Relaxed structures from a DFT study of these cases:
- Hf on Ga's site with added H near the interface of amorphous HfO2 on amorphous InGaZnO4
- Hf on Ga's site near the interface of amorphous HfO2 on amorphous InGaZnO4

They can include metastable forms and reference structures, such as a clean host or a free molecule. Learned potentials proposed many of the starting structures, and made any amorphous part.

A periodic cell (Ga19Hf41In20O160Zn20, charge +1), relaxed in r2SCAN:
260
Lattice="11 0 0 0 11 0 0 0 26.3517" pbc="T T T"
O 7.86 1.053 0.064
O 6.037 8.407 0.125
In 1.716 9.327 0.23
O 4.373 5.707 0.44
O 5.176 0.096 0.473
Ga 0.868 4.352 0.712
O 3.424 8.273 0.676
In 9.52 2.174 0.873
O 10.38 5.614 0.879
Zn 5.23 2.035 0.993
O 0.198 7.974 1.136
O 7.621 9.79 1.548
Zn 6.952 7.496 1.602
O 7.166 5.432 1.693
In 4.84 9.572 1.825
In 1.883 1.058 1.89
In 9.687 9.561 1.859
O 0.742 10.304 1.861
O 0.756 2.856 1.978
O 1.828 5.372 2.01
Zn 7.256 0.608 2.076
O 3.654 2.176 2.2
Ga 8.991 5.525 2.203
In 3.627 6.605 2.186
O 8.757 7.457 2.322
O 6.601 2.432 2.368
Ga 0.646 6.791 2.493
O 9.223 3.686 2.61
O 9.239 0.9 2.659
O 5.331 7.749 2.807
O 3.207 10.47 2.833
Zn 2.945 3.793 2.909
Zn 6.176 4.221 2.906
O 1.992 7.83 3.162
O 5.843 10.867 3.42
O 4.503 4.899 3.501
O 10.442 5.946 3.647
Ga 1.633 9.634 3.564
Zn 4.241 0.971 3.704
Zn 8.161 2.474 3.819
In 0.095 3.866 3.76
O 10.293 9.303 3.933
O 1.222 0.639 4.088
In 9.079 7.61 4.519
In 10.187 0.389 4.576
O 1.975 3.977 4.609
O 7.609 5.993 4.588
In 5.755 7.141 4.764
Ga 6.822 10.37 4.865
O 6.806 3.268 5.033
O 3.663 6.781 5.044
O 7.24 8.635 5.027
O 8.174 0.647 5.249
O 10.171 2.664 5.162
O 3.765 1.769 5.405
O 2.067 9.461 5.433
In 3.623 4.749 5.592
Ga 7.246 4.797 5.942
Zn 5.486 2.156 6.039
In 2.024 0.653 6.061
Ga 2.976 8.033 6.138
O 5.974 0.1 6.363
O 5.589 5.515 6.418
O 9.9 7.551 6.468
O 10.96 10.774 6.496
Zn 0.358 8.837 6.737
O 4.719 8.498 6.766
Ga 10.655 3.102 6.884
Ga 7.786 0.994 7.08
O 0.092 4.805 7.418
O 8.358 4.919 7.413
O 1.789 7.487 7.416
O 1.04 1.983 7.544
Ga 4.828 10.188 7.472
Ga 9.777 6.133 7.581
O 9.251 2.182 7.736
O 6.538 2.293 7.686
O 3.196 4.359 7.661
Zn 5.514 6.988 7.739
O 3.095 10.774 7.727
Zn 1.732 5.686 8.13
O 8.461 10.646 8.146
In 10.445 0.464 8.427
O 7.142 7.31 8.709
Zn 2.224 2.755 8.811
O 0.575 9.601 8.873
In 7.919 3.455 8.953
O 5.664 10.486 9.082
Ga 4.448 4.446 9.17
Ga 2.359 9.93 9.223
O 4.53 6.304 9.272
O 10.236 6.759 9.326
In 7.546 9.215 9.277
Zn 5.673 1.454 9.385
O 4.088 2.628 9.471
O 3.639 8.732 9.821
O 6.216 4.405 9.994
O 2.215 5.476 10.067
Ga 10.874 8.401 10.116
O 7.382 1.843 10.246
O 10.329 0.911 10.424
O 9.215 3.95 10.504
Ga 3.104 7.067 10.517
In 6.344 6.568 10.572
O 2.682 0.042 10.656
O 1.542 2.7 10.699
O 9.237 9.112 10.654
Ga 9.684 5.701 10.755
O 1.387 7.966 11.089
O 6.413 8.817 11.075
Hf 4.748 10.021 11.087
In 8.556 0.544 11.369
O 5.246 0.94 11.502
In 3.429 1.95 11.512
Ga 1.671 4.372 11.537
Zn 0.881 0.57 11.587
O 8.209 6.416 11.583
Zn 6.617 3.02 11.747
O 0.021 5.21 11.909
O 4.54 6.784 11.87
O 3.509 4.02 11.969
In 9.812 3.213 12.435
In 8.589 8.408 12.612
O 0.299 9.961 12.577
O 7.977 2.089 12.877
Ga 4.47 5.236 12.861
O 4.199 9.471 12.873
Ga 1.052 8.33 12.98
O 8.092 10.455 13.039
O 10.838 1.577 13.135
O 6.151 4.427 13.064
O 2.659 1.057 13.276
O 10.395 7.465 13.353
O 1.262 3.909 13.509
O 2.016 6.718 13.462
Zn 5.461 8.198 13.511
Zn 7.729 5.688 13.622
O 7.155 7.523 13.768
O 9.407 4.586 13.953
Zn 10.339 10.757 13.978
Hf 0.253 5.692 14.104
Zn 3.183 10.372 14.226
Hf 1.462 2.152 14.453
Hf 7.453 0.938 14.635
O 4.265 5.525 14.679
O 1.837 8.87 14.76
O 5.683 2.245 15.064
Hf 2.975 7.13 15.287
O 4.697 8.205 15.33
Hf 5.649 4.22 15.394
O 9.022 10.893 15.395
O 0.71 0.335 15.519
O 7.342 5.147 15.579
O 8.461 2.349 15.71
O 6.116 10.817 15.726
O 2.916 2.645 15.824
O 1.657 5.619 15.826
O 0.11 2.831 15.881
O 10.21 6.005 15.874
O 3.375 10.741 16.103
Hf 9.175 4.276 16.169
Hf 4.544 1.277 16.531
Hf 10.041 1.191 16.586
Hf 1.266 9.725 16.744
Hf 5.815 9.048 16.792
O 7.489 8.05 16.926
O 2.364 7.845 17.141
O 10.773 8.249 17.131
O 5.387 4.289 17.328
Hf 0.574 6.399 17.436
Hf 1.772 3.37 17.459
O 10.868 4.331 17.643
O 10.471 10.605 17.817
O 8.286 4.654 17.926
O 5.057 7.409 17.915
O 5.853 1.475 18.043
Hf 9.017 8.759 18.143
Hf 6.719 6.123 18.174
O 9.318 1.992 18.297
O 3.468 2.296 18.257
O 2.229 10.247 18.363
O 2.095 5.152 18.548
O 5.089 9.925 18.54
O 1.022 1.95 18.574
O 7.942 10.409 18.563
Hf 3.523 8.501 19.026
Hf 5.206 3.221 19.157
O 8.09 7.202 19.211
Hf 9.8 3.799 19.297
O 10.568 6.132 19.308
Hf 9.644 0.429 19.642
Hf 2.542 0.846 19.67
O 5.815 5.301 19.708
O 1.649 7.777 19.701
Hf 6.295 0.252 19.76
O 9.965 8.941 19.973
O 6.829 2.513 20.17
O 4.543 1.278 20.368
Hf 1.367 5.771 20.371
O 8.602 4.795 20.525
O 0.492 0.185 20.601
O 2.978 9.936 20.621
O 0.408 4.03 20.698
O 4.249 7.603 20.668
O 9.667 2.217 20.757
O 4.146 3.833 20.788
O 8.094 0.173 20.93
Hf 9.244 6.701 20.915
Hf 0.776 9.134 21.044
O 2.25 2.002 21.365
O 5.969 9.927 21.454
Hf 4.657 5.721 21.596
Hf 7.525 3.548 21.743
O 0.146 7.023 21.75
Hf 0.36 2.242 21.866
O 7.893 7.833 21.868
O 2.532 5.928 21.984
Hf 4.107 2.335 22.315
O 6.498 5.208 22.288
Hf 4.164 9.229 22.259
Hf 7.881 9.783 22.403
O 2.064 8.689 22.606
O 10.061 9.557 22.57
O 4.01 0.23 22.841
O 6.144 2.423 22.875
O 8.943 5.637 22.857
O 5.073 7.389 23.099
O 4.137 4.291 23.208
O 8.697 2.898 23.265
O 0.594 0.819 23.448
Hf 1.521 6.959 23.448
O 0.392 3.405 23.511
Hf 7.239 6.724 23.564
O 8.501 0.119 24.018
O 7.24 8.762 24.128
O 3.246 2.127 24.294
Hf 9.677 4.426 24.347
Hf 10.385 10.424 24.373
O 3.946 9.271 24.515
O 6.106 0.304 24.567
Hf 7.293 1.993 24.577
O 0.085 6.025 24.598
O 2.942 6.341 24.706
Hf 4.11 0.248 24.867
O 5.883 5.841 24.89
O 0.598 8.634 24.89
Hf 1.186 2.074 24.993
Hf 3.99 4.349 25.172
O 8.483 6.349 25.262
Hf 4.57 7.422 25.311
O 8.23 3.602 25.624
O 5.559 3.066 25.724
Hf 7.256 10.027 25.797
O 10.781 0.816 25.921
O 10.738 3.356 25.919
Hf 10.148 7.28 25.865
O 9.289 9.257 25.916
O 2.251 3.696 26.01
O 2.368 0.392 26.116
Zn 6.835 4.822 26.245

A periodic cell (Ga19Hf41In20O160Zn20, net moment 1 μB), relaxed in r2SCAN:
260
Lattice="11 0 0 0 11 0 0 0 26.3517" pbc="T T T"
O 7.873 1.058 0.054
O 6.049 8.404 0.117
In 1.727 9.321 0.234
O 4.377 5.707 0.429
O 5.181 0.093 0.464
Ga 0.864 4.351 0.71
O 3.437 8.269 0.67
In 9.532 2.172 0.886
O 10.366 5.601 0.856
Zn 5.238 2.035 1
O 0.215 7.961 1.13
O 7.621 9.798 1.539
Zn 6.958 7.496 1.607
O 7.17 5.434 1.698
In 4.848 9.575 1.827
O 0.746 10.299 1.848
In 1.882 1.055 1.896
In 9.691 9.566 1.861
O 0.744 2.847 1.964
O 1.829 5.372 1.998
Zn 7.268 0.613 2.085
O 3.655 2.173 2.192
Ga 8.996 5.527 2.202
In 3.643 6.596 2.194
O 8.77 7.467 2.303
O 6.621 2.435 2.354
Ga 0.663 6.794 2.5
O 9.256 0.878 2.647
O 9.227 3.682 2.61
O 5.341 7.755 2.806
O 3.208 10.466 2.824
Zn 2.959 3.79 2.916
Zn 6.201 4.218 2.944
O 2.009 7.834 3.155
O 5.843 10.871 3.414
O 4.507 4.907 3.479
O 10.446 5.949 3.634
Ga 1.633 9.633 3.57
Zn 4.236 0.965 3.707
Zn 8.177 2.474 3.84
In 0.1 3.865 3.761
O 10.315 9.299 3.927
O 1.225 0.634 4.08
In 9.09 7.615 4.518
In 10.193 0.385 4.582
O 1.979 3.982 4.601
O 7.62 6.005 4.573
In 5.759 7.162 4.776
Ga 6.822 10.385 4.865
O 6.796 3.296 5.008
O 3.662 6.778 5.043
O 7.256 8.653 5.015
O 8.173 0.671 5.234
O 10.17 2.662 5.159
O 3.76 1.765 5.398
O 2.071 9.46 5.435
In 3.639 4.742 5.599
Ga 7.256 4.814 5.935
Zn 5.473 2.185 6.041
In 2.024 0.656 6.066
Ga 2.982 8.03 6.144
O 5.979 0.114 6.363
O 5.604 5.54 6.415
O 9.911 7.561 6.467
O 10.964 10.778 6.5
O 4.73 8.503 6.76
Zn 0.367 8.845 6.751
Ga 10.658 3.111 6.884
Ga 7.788 1.01 7.075
O 0.102 4.815 7.411
O 8.366 4.932 7.408
O 1.801 7.499 7.435
Ga 4.835 10.196 7.471
O 1.038 1.988 7.552
Ga 9.786 6.142 7.581
O 9.251 2.196 7.737
O 6.539 2.312 7.677
O 3.2 4.36 7.678
Zn 5.528 6.997 7.748
O 3.102 10.781 7.733
Zn 1.742 5.69 8.132
O 8.467 10.658 8.138
In 10.448 0.479 8.437
O 7.158 7.315 8.72
Zn 2.23 2.76 8.815
In 7.917 3.475 8.949
O 0.581 9.615 8.886
O 5.668 10.491 9.086
Ga 4.443 4.454 9.191
Ga 2.369 9.94 9.229
O 4.54 6.316 9.283
O 10.253 6.759 9.331
In 7.559 9.224 9.279
Zn 5.674 1.458 9.369
O 4.092 2.627 9.486
O 3.647 8.74 9.83
O 6.215 4.412 10.023
O 2.234 5.472 10.079
Ga 10.886 8.401 10.12
O 7.372 1.863 10.24
O 10.311 0.928 10.441
O 9.221 3.956 10.504
Ga 3.115 7.072 10.523
In 6.358 6.573 10.578
O 2.689 0.045 10.671
O 1.548 2.693 10.718
O 9.25 9.11 10.667
Ga 9.698 5.704 10.758
O 1.399 7.965 11.1
O 6.427 8.823 11.095
Hf 4.76 10.024 11.092
In 8.517 0.53 11.349
O 5.264 0.933 11.521
In 3.445 1.945 11.518
Ga 1.684 4.368 11.545
Zn 0.875 0.585 11.575
O 8.224 6.412 11.601
Zn 6.613 3.032 11.742
O 0.032 5.206 11.918
O 4.553 6.79 11.887
O 3.527 4.018 11.974
In 9.804 3.2 12.423
In 8.599 8.406 12.617
O 0.334 9.978 12.592
O 7.969 2.087 12.878
Ga 4.481 5.237 12.868
O 4.201 9.468 12.876
Ga 1.066 8.338 12.984
O 6.161 4.428 13.089
O 8.135 10.46 13.062
O 10.854 1.591 13.156
O 2.694 1.07 13.302
O 10.412 7.472 13.366
O 1.294 3.922 13.523
O 2.028 6.725 13.475
Zn 5.465 8.185 13.496
Zn 7.744 5.692 13.621
O 7.166 7.527 13.782
O 9.421 4.579 13.958
Zn 10.325 10.767 13.964
Hf 0.265 5.693 14.102
Zn 3.193 10.374 14.228
Hf 1.474 2.16 14.45
Hf 7.469 0.943 14.64
O 4.271 5.522 14.69
O 1.849 8.872 14.774
O 5.699 2.248 15.073
Hf 2.985 7.13 15.293
O 4.708 8.202 15.327
Hf 5.665 4.224 15.391
O 9.036 10.899 15.414
O 0.726 0.34 15.531
O 7.355 5.157 15.588
O 8.48 2.355 15.712
O 6.129 10.821 15.729
O 2.931 2.646 15.834
O 1.669 5.618 15.837
O 0.132 2.838 15.892
O 10.223 6.01 15.876
O 3.398 10.735 16.11
Hf 9.188 4.282 16.168
Hf 4.553 1.282 16.532
Hf 10.062 1.196 16.59
Hf 1.276 9.729 16.743
Hf 5.819 9.054 16.785
O 7.496 8.059 16.926
O 2.373 7.846 17.149
O 10.781 8.255 17.133
O 5.402 4.293 17.331
Hf 0.584 6.404 17.437
Hf 1.782 3.375 17.458
O 10.877 4.337 17.649
O 10.48 10.608 17.825
O 8.296 4.655 17.927
O 5.064 7.412 17.915
O 5.862 1.479 18.047
Hf 9.024 8.765 18.142
Hf 6.725 6.125 18.168
O 9.327 1.994 18.301
O 3.477 2.302 18.265
O 2.239 10.252 18.363
O 5.1 9.926 18.542
O 1.031 1.953 18.573
O 2.104 5.158 18.554
O 7.95 10.413 18.569
Hf 3.53 8.506 19.025
Hf 5.217 3.228 19.159
O 8.098 7.205 19.206
Hf 9.806 3.801 19.296
O 10.575 6.14 19.309
Hf 9.65 0.433 19.645
Hf 2.549 0.851 19.671
O 5.822 5.309 19.706
O 1.655 7.783 19.704
Hf 6.301 0.255 19.762
O 9.97 8.945 19.973
O 6.84 2.521 20.172
O 4.552 1.28 20.37
Hf 1.372 5.777 20.373
O 8.605 4.799 20.519
O 0.5 0.188 20.601
O 2.987 9.941 20.621
O 0.414 4.035 20.697
O 4.254 7.607 20.667
O 9.674 2.222 20.762
O 4.155 3.836 20.787
O 8.099 0.179 20.934
Hf 9.249 6.702 20.912
Hf 0.78 9.139 21.046
O 2.257 2.008 21.364
O 5.977 9.928 21.453
Hf 4.663 5.726 21.596
Hf 7.539 3.552 21.747
O 0.15 7.026 21.751
Hf 0.368 2.248 21.869
O 7.902 7.834 21.867
O 2.538 5.934 21.984
Hf 4.116 2.339 22.316
O 6.503 5.21 22.284
Hf 4.171 9.232 22.26
Hf 7.89 9.784 22.404
O 2.07 8.694 22.604
O 10.072 9.558 22.566
O 4.018 0.233 22.839
O 8.946 5.628 22.848
O 6.151 2.429 22.872
O 5.08 7.389 23.094
O 4.142 4.295 23.206
O 8.707 2.896 23.269
O 0.599 0.821 23.443
O 0.401 3.409 23.509
Hf 1.524 6.965 23.451
Hf 7.245 6.725 23.563
O 8.509 0.116 24.014
O 7.244 8.765 24.123
O 3.252 2.13 24.291
Hf 9.677 4.432 24.355
Hf 10.392 10.423 24.375
O 3.957 9.273 24.509
O 6.114 0.31 24.561
Hf 7.298 2 24.582
O 0.088 6.028 24.593
O 2.947 6.344 24.7
Hf 4.117 0.249 24.869
O 5.891 5.841 24.886
O 0.606 8.633 24.887
Hf 1.191 2.071 24.993
Hf 3.99 4.349 25.172
O 8.49 6.356 25.247
Hf 4.579 7.422 25.314
O 8.222 3.617 25.618
O 5.558 3.064 25.721
Hf 7.26 10.031 25.796
O 10.788 0.811 25.914
O 10.736 3.347 25.91
Hf 10.153 7.281 25.868
O 9.294 9.257 25.912
O 2.247 3.7 26.001
O 2.373 0.393 26.106
Zn 6.821 4.82 26.259

A periodic cell (Ga19Hf41In20O160Zn20, charge +1), relaxed in r2SCAN:
260
Lattice="11 0 0 0 11 0 0 0 26.3517" pbc="T T T"
O 7.823 1.057 0.075
O 6.006 8.41 0.141
In 1.7 9.331 0.221
O 4.352 5.708 0.443
O 5.156 0.097 0.465
Ga 0.845 4.359 0.711
O 3.401 8.274 0.677
In 9.485 2.186 0.87
O 10.352 5.613 0.871
Zn 5.218 2.033 1.004
O 0.188 7.972 1.134
Zn 6.935 7.509 1.619
O 7.596 9.789 1.558
O 7.141 5.44 1.719
In 4.821 9.573 1.82
In 1.861 1.061 1.88
In 9.669 9.572 1.857
O 0.725 10.305 1.852
O 0.744 2.863 1.975
O 1.81 5.378 2.005
Zn 7.245 0.611 2.087
O 3.635 2.174 2.196
Ga 8.972 5.526 2.201
In 3.615 6.608 2.192
O 8.745 7.46 2.321
O 6.586 2.43 2.384
Ga 0.633 6.795 2.495
O 9.235 0.889 2.648
O 9.205 3.686 2.611
O 5.313 7.755 2.821
O 3.186 10.473 2.82
Zn 2.92 3.793 2.889
Zn 6.177 4.217 2.947
O 1.98 7.829 3.167
O 5.816 10.867 3.413
O 4.482 4.887 3.5
O 10.427 5.946 3.643
Ga 1.615 9.635 3.552
Zn 4.213 0.97 3.702
Zn 8.158 2.475 3.835
In 0.078 3.865 3.756
O 10.291 9.298 3.928
O 1.208 0.641 4.086
In 9.076 7.607 4.517
In 10.18 0.377 4.576
O 1.958 3.968 4.597
O 7.602 5.996 4.616
In 5.752 7.148 4.779
Ga 6.807 10.364 4.843
O 6.788 3.295 5.03
O 3.657 6.782 5.037
O 7.242 8.638 5.023
O 10.142 2.653 5.145
O 8.162 0.646 5.223
O 3.759 1.758 5.412
O 2.062 9.468 5.415
In 3.613 4.748 5.563
Zn 5.492 2.143 6.021
Ga 7.236 4.806 5.978
In 2.014 0.631 6.06
Ga 2.969 8.043 6.118
O 5.974 0.09 6.348
O 5.58 5.538 6.447
O 9.901 7.541 6.466
O 10.941 10.762 6.511
Zn 0.351 8.842 6.745
O 4.715 8.503 6.752
Ga 10.654 3.07 6.862
Ga 7.796 0.956 7.059
O 0.115 4.777 7.359
O 8.362 4.92 7.44
O 1.791 7.506 7.406
O 1.023 1.952 7.528
Ga 9.81 6.098 7.548
Ga 4.821 10.197 7.464
O 3.168 4.352 7.617
O 9.267 2.143 7.73
O 6.576 2.27 7.654
O 3.081 10.75 7.722
Zn 5.46 7.015 7.774
Zn 1.724 5.701 8.104
O 8.481 10.606 8.113
In 10.444 0.443 8.476
Zn 2.214 2.759 8.747
O 7.009 7.389 8.862
O 0.62 9.609 8.902
In 7.965 3.377 8.971
Ga 4.454 4.396 9.066
O 5.635 10.529 9.066
Zn 5.693 1.494 9.331
O 4.496 6.252 9.27
O 10.28 6.717 9.294
In 7.577 9.256 9.328
Ga 2.413 9.923 9.258
O 4.066 2.588 9.389
O 6.224 4.345 9.768
O 3.754 8.78 9.875
O 2.133 5.586 10.024
Ga 10.945 8.341 10.098
O 7.372 1.808 10.293
O 10.207 0.857 10.493
O 9.289 3.913 10.47
In 6.379 6.294 10.545
Ga 3.165 7.094 10.484
O 1.503 2.75 10.626
O 2.687 0.091 10.661
Ga 9.728 5.668 10.729
O 9.323 9.008 10.675
O 1.472 8.006 11.084
Hf 4.809 10.19 11.13
O 6.774 9.65 11.251
In 8.388 0.343 11.42
Zn 0.824 0.528 11.546
In 3.348 2.014 11.464
Ga 1.685 4.427 11.451
O 8.229 6.365 11.534
O 5.216 1.126 11.575
O 3.571 4.113 11.742
O 4.672 6.81 11.832
Zn 6.491 2.719 11.928
O 0.049 5.214 11.903
In 9.793 3.095 12.37
In 8.708 8.391 12.669
O 0.465 9.987 12.658
Ga 4.484 5.23 12.806
O 8.022 1.961 12.935
O 4.28 9.485 12.861
O 6.149 4.366 12.956
Ga 1.137 8.333 12.989
O 0.004 1.622 13.147
O 2.855 1.067 13.315
O 10.489 7.442 13.341
O 8.507 10.424 13.282
O 1.468 3.952 13.427
Zn 7.742 5.612 13.505
O 2.075 6.732 13.48
Zn 5.487 8.159 13.488
O 7.185 7.473 13.657
O 9.46 4.535 13.886
Zn 10.481 10.809 14.044
Hf 0.311 5.635 14.055
Zn 3.235 10.355 14.269
Hf 1.631 2.206 14.394
O 4.26 5.499 14.608
Hf 7.731 0.911 14.798
O 1.897 8.872 14.819
O 5.888 2.255 15.116
Hf 2.988 7.105 15.323
O 4.728 8.127 15.29
Hf 5.616 4.209 15.39
O 7.32 5.129 15.45
O 0.947 0.355 15.604
O 9.313 10.975 15.608
O 8.727 2.401 15.782
O 3.14 2.719 15.778
O 0.393 2.901 15.838
O 10.252 6.022 15.797
O 6.391 10.821 15.804
O 1.697 5.545 15.854
Hf 9.121 4.372 16.13
O 3.813 10.629 16.103
Hf 4.671 1.333 16.528
Hf 10.347 1.336 16.752
Hf 5.689 9.147 16.762
Hf 1.163 9.661 16.787
O 7.381 8.122 16.971
O 10.678 8.227 17.147
O 2.277 7.811 17.156
O 5.402 4.351 17.325
Hf 1.853 3.446 17.365
Hf 0.531 6.38 17.418
O 10.818 4.311 17.61
O 8.233 4.764 17.878
O 4.945 7.446 17.901
O 10.504 10.608 17.923
O 5.881 1.517 18.084
Hf 6.64 6.215 18.186
Hf 8.945 8.809 18.156
O 1.035 1.89 18.309
O 3.474 2.356 18.26
O 2.275 10.255 18.283
O 9.326 2.017 18.374
O 2.055 5.188 18.543
O 5.093 9.931 18.61
O 7.931 10.465 18.65
Hf 3.479 8.52 19.036
Hf 5.201 3.276 19.177
O 8.028 7.259 19.226
Hf 9.749 3.865 19.295
O 10.529 6.128 19.292
Hf 2.519 0.865 19.621
Hf 9.562 0.471 19.694
O 5.741 5.376 19.714
O 1.603 7.814 19.719
Hf 6.253 0.261 19.806
O 9.913 8.89 20.007
O 6.806 2.583 20.202
O 4.513 1.301 20.365
Hf 1.327 5.797 20.367
O 8.536 4.857 20.499
O 0.447 0.233 20.577
O 0.394 4.025 20.64
O 2.918 9.984 20.611
O 4.199 7.645 20.692
O 9.601 2.287 20.82
O 4.119 3.858 20.791
Hf 9.208 6.756 20.899
O 8.035 0.224 21.012
Hf 0.722 9.169 21.056
O 2.218 2.025 21.312
O 5.932 9.931 21.489
Hf 4.621 5.747 21.605
Hf 7.543 3.58 21.777
O 0.107 7.019 21.757
Hf 0.336 2.266 21.864
O 7.867 7.845 21.902
O 2.493 5.939 21.981
Hf 4.079 2.354 22.305
O 6.458 5.222 22.289
Hf 4.113 9.243 22.262
Hf 7.832 9.797 22.444
O 2.02 8.705 22.602
O 10.037 9.581 22.57
O 3.97 0.249 22.836
O 6.115 2.453 22.882
O 8.894 5.593 22.851
O 5.035 7.401 23.109
O 4.098 4.308 23.207
O 8.663 2.895 23.33
O 0.566 0.834 23.44
Hf 1.487 6.968 23.447
O 0.367 3.425 23.505
Hf 7.209 6.718 23.569
O 8.471 0.105 24.051
O 7.199 8.755 24.156
O 3.215 2.144 24.286
Hf 9.637 4.44 24.38
Hf 10.362 10.437 24.381
O 3.908 9.285 24.517
O 6.08 0.308 24.556
Hf 7.241 2.016 24.602
O 0.053 6.038 24.597
O 2.912 6.354 24.71
Hf 4.083 0.264 24.861
O 5.854 5.842 24.896
O 0.569 8.644 24.89
Hf 1.159 2.087 24.985
Hf 3.961 4.358 25.17
O 8.465 6.345 25.258
Hf 4.544 7.433 25.311
O 5.527 3.063 25.726
O 8.197 3.613 25.678
Hf 7.225 10.035 25.808
O 10.757 0.826 25.92
O 10.716 3.358 25.919
Hf 10.124 7.291 25.871
O 9.265 9.261 25.93
O 2.225 3.705 26.007
O 2.343 0.403 26.109
Zn 6.79 4.836 26.273
